Crystal record: ZrTeSeCl2 (Cm)

ZrTeSeCl2 was derived from ZrSe2Cl2 (C2/m; itself a constructed crystal) by replacing 50% of the Se by Te in an ordered pattern.

r2SCAN+D3(BJ): meta-GGA DFT (our DFT code), gave the structure
HSE06+D3(BJ): hybrid DFT (VASP), at the r2SCAN+D3(BJ) geometry
rVV10: plane-wave DFT (our DFT code), relaxed for itself

Computing times, on virtual CPUs of a shared AMD EPYC server
Method | k-points | One run
r2SCAN+D3(BJ) (our DFT code) | 6×6×5 | 2.1 min on 1 CPU
rVV10 (our DFT code) | 6×6×5 | 87 s on 1 CPU
r2SCAN (VASP) | 6×6×5 | not given
HSE12 (our DFT code) | 3×3×3 | 56 s on 2 CPUs
HSE06+D3(BJ) (VASP) | 3×3×3 | not given
One run is the wall time to compute the 10-atom cell from scratch, at fixed geometry with those k-points, plus any analysis of its bands, orbitals and charges, which differs between methods.

Spin-orbit coupling is left out of the properties listed below, though the crystal holds Te. The density of states is a broadened average over interpolated bands, and can be 20% or more from the value at the Fermi level itself.

data_ZrTeSeCl2
_symmetry_space_group_name_H-M 'Cm'
_symmetry_Int_Tables_number 8
_cell_length_a 6.567
_cell_length_b 12.492
_cell_length_c 7.076
_cell_angle_alpha 90
_cell_angle_beta 112.22
_cell_angle_gamma 90
loop_
_atom_site_label
_atom_site_fract_x
_atom_site_fract_y
_atom_site_fract_z
Cl1 0.2776 0.2824 0.2297
Cl2 0.2211 0.2193 0.7749
Te1 0.8572 0 0.6419
Se1 0.1206 0 0.3273
Se2 0.6561 0 0.8816
Te2 0.3739 0 0.1346
Zr1 0.4974 0.3533 0.0027

At 0 K, r2SCAN+D3(BJ) finds no imaginary vibration at the zone centre. Its r2SCAN+D3(BJ) energy of mixing from ZrSe2Cl2 and ZrTe2Cl2 in the C2/m structure is −3 meV/atom.

Property | r2SCAN+D3(BJ) | HSE06+D3(BJ) | rVV10
Band gap (eV) | 0.47 | 0.92 | 0.00
Formation energy (eV/atom) | −1.475 | n/a | −1.326
Volume per atom (Å³) | 26.87 | n/a | 27.22
Density of states within 0.4 eV of E_F (states/eV per atom) | n/a | n/a | 0.14

In r2SCAN+D3(BJ) the valence edge is mainly Te p, Zr d and Se p; the conduction edge is mainly Te p and Se p.